Relaxed surfaces of AgTiW3V5 (P4/nmm)

Miller indices refer to the conventional cell with roughly a = 3.1 Å, c = 31.2 Å. A slab's termination, or an adsorbate's site, needn't be the most stable one. Unless it was free, the lattice is the bulk crystal's, which may come from another functional.

A (001) slab (2 Ag, 2 Ti, 10 V and 6 W atoms), relaxed in RPBE:
20
Lattice="3.097 0 0 0 3.097 0 0 0 44.7312" pbc="T T F"
Ag 2.323 2.323 7.338
Ti 0.774 0.774 9.323
W 2.323 2.323 10.957
V 0.774 0.774 12.442
V 2.323 2.323 13.984
W 0.774 0.774 15.512
V 2.323 2.323 17.034
V 0.774 0.774 18.555
W 2.323 2.323 20.08
V 0.774 0.774 21.605
V 2.323 2.323 23.126
W 0.774 0.774 24.651
V 2.323 2.323 26.176
V 0.774 0.774 27.698
W 2.323 2.323 29.22
V 0.774 0.774 30.747
V 2.323 2.323 32.29
W 0.774 0.774 33.775
Ti 2.323 2.323 35.408
Ag 0.774 0.774 37.394

A (001) slab with O added as an adsorbate (8 Ag, 1 O, 8 Ti, 40 V and 24 W atoms), relaxed in RPBE with the first 40 atoms held:
81
Lattice="6.1941 0 0 0 6.1941 0 0 0 44.7312" pbc="T T F"
Ag 2.323 2.323 6.088
Ag 5.42 2.323 6.088
Ag 2.323 5.42 6.088
Ag 5.42 5.42 6.088
Ti 0.774 0.774 8.073
Ti 3.871 0.774 8.073
Ti 0.774 3.871 8.073
Ti 3.871 3.871 8.073
W 2.323 2.323 9.707
W 5.42 2.323 9.707
W 2.323 5.42 9.707
W 5.42 5.42 9.707
V 0.774 0.774 11.192
V 3.871 0.774 11.192
V 0.774 3.871 11.192
V 3.871 3.871 11.192
V 2.323 2.323 12.734
V 5.42 2.323 12.734
V 2.323 5.42 12.734
V 5.42 5.42 12.734
W 0.774 0.774 14.262
W 3.871 0.774 14.262
W 0.774 3.871 14.262
W 3.871 3.871 14.262
V 2.323 2.323 15.784
V 5.42 2.323 15.784
V 2.323 5.42 15.784
V 5.42 5.42 15.784
V 0.774 0.774 17.305
V 3.871 0.774 17.305
V 0.774 3.871 17.305
V 3.871 3.871 17.305
W 2.323 2.323 18.83
W 5.42 2.323 18.83
W 2.323 5.42 18.83
W 5.42 5.42 18.83
V 0.774 0.774 20.355
V 3.871 0.774 20.355
V 0.774 3.871 20.355
V 3.871 3.871 20.355
V 2.323 2.323 21.876
V 5.42 2.323 21.876
V 2.323 5.42 21.876
V 5.42 5.42 21.877
W 0.774 0.774 23.403
W 3.871 0.774 23.403
W 0.774 3.871 23.403
W 3.871 3.871 23.403
V 2.323 2.323 24.931
V 5.42 2.323 24.928
V 2.323 5.42 24.928
V 5.42 5.42 24.931
V 0.774 0.774 26.451
V 3.872 0.774 26.451
V 0.774 3.872 26.451
V 3.872 3.872 26.451
W 2.323 2.323 27.967
W 5.42 2.323 27.976
W 2.323 5.42 27.976
W 5.42 5.42 27.972
V 0.774 0.774 29.503
V 3.871 0.774 29.503
V 0.774 3.871 29.503
V 3.871 3.871 29.503
V 2.323 2.323 31.034
V 5.42 5.42 31.029
V 5.42 2.323 31.053
V 2.323 5.42 31.053
W 0.783 0.783 32.531
W 3.862 0.783 32.531
W 0.783 3.862 32.531
W 3.862 3.862 32.531
Ti 5.42 2.323 34.117
Ti 2.323 5.42 34.117
Ti 5.42 5.42 34.12
Ti 2.323 2.323 34.383
Ag 0.643 0.643 36.125
Ag 4.003 0.643 36.125
Ag 0.643 4.003 36.125
Ag 4.003 4.003 36.125
O 2.323 2.323 36.241

A (001) slab with O added as an adsorbate (8 Ag, 1 O, 8 Ti, 40 V and 24 W atoms), relaxed in RPBE with the first 40 atoms held:
81
Lattice="6.1941 0 0 0 6.1941 0 0 0 44.7312" pbc="T T F"
Ag 2.323 2.323 6.088
Ag 5.42 2.323 6.088
Ag 2.323 5.42 6.088
Ag 5.42 5.42 6.088
Ti 0.774 0.774 8.073
Ti 3.871 0.774 8.073
Ti 0.774 3.871 8.073
Ti 3.871 3.871 8.073
W 2.323 2.323 9.707
W 5.42 2.323 9.707
W 2.323 5.42 9.707
W 5.42 5.42 9.707
V 0.774 0.774 11.192
V 3.871 0.774 11.192
V 0.774 3.871 11.192
V 3.871 3.871 11.192
V 2.323 2.323 12.734
V 5.42 2.323 12.734
V 2.323 5.42 12.734
V 5.42 5.42 12.734
W 0.774 0.774 14.262
W 3.871 0.774 14.262
W 0.774 3.871 14.262
W 3.871 3.871 14.262
V 2.323 2.323 15.784
V 5.42 2.323 15.784
V 2.323 5.42 15.784
V 5.42 5.42 15.784
V 0.774 0.774 17.305
V 3.871 0.774 17.305
V 0.774 3.871 17.305
V 3.871 3.871 17.305
W 2.323 2.323 18.83
W 5.42 2.323 18.83
W 2.323 5.42 18.83
W 5.42 5.42 18.83
V 0.774 0.774 20.355
V 3.871 0.774 20.355
V 0.774 3.871 20.355
V 3.871 3.871 20.355
V 2.323 2.323 21.879
V 5.42 2.323 21.879
V 2.323 5.42 21.879
V 5.42 5.42 21.879
W 0.774 0.774 23.406
W 3.871 0.774 23.406
W 0.774 3.871 23.406
W 3.871 3.871 23.406
V 2.323 2.323 24.935
V 5.42 2.323 24.935
V 2.323 5.42 24.935
V 5.42 5.42 24.935
V 0.774 0.774 26.456
V 3.871 0.774 26.458
V 0.774 3.871 26.456
V 3.871 3.872 26.458
W 2.323 2.323 27.981
W 5.42 2.323 27.981
W 2.323 5.42 27.98
W 5.42 5.42 27.98
V 0.774 0.776 29.507
V 3.871 0.774 29.517
V 0.774 3.87 29.507
V 3.871 3.872 29.517
V 2.342 2.323 31.041
V 5.401 2.323 31.041
V 2.344 5.42 31.054
V 5.399 5.42 31.054
W 0.774 0.774 32.495
W 0.774 3.871 32.495
W 3.871 0.767 32.572
W 3.871 3.879 32.572
Ti 2.277 2.323 34.154
Ti 5.465 2.323 34.154
Ti 2.207 5.42 34.286
Ti 5.536 5.42 34.286
O 0.774 5.42 35.57
Ag 3.871 0.835 36.137
Ag 3.871 3.81 36.137
Ag 0.774 1.068 36.684
Ag 0.774 3.578 36.684
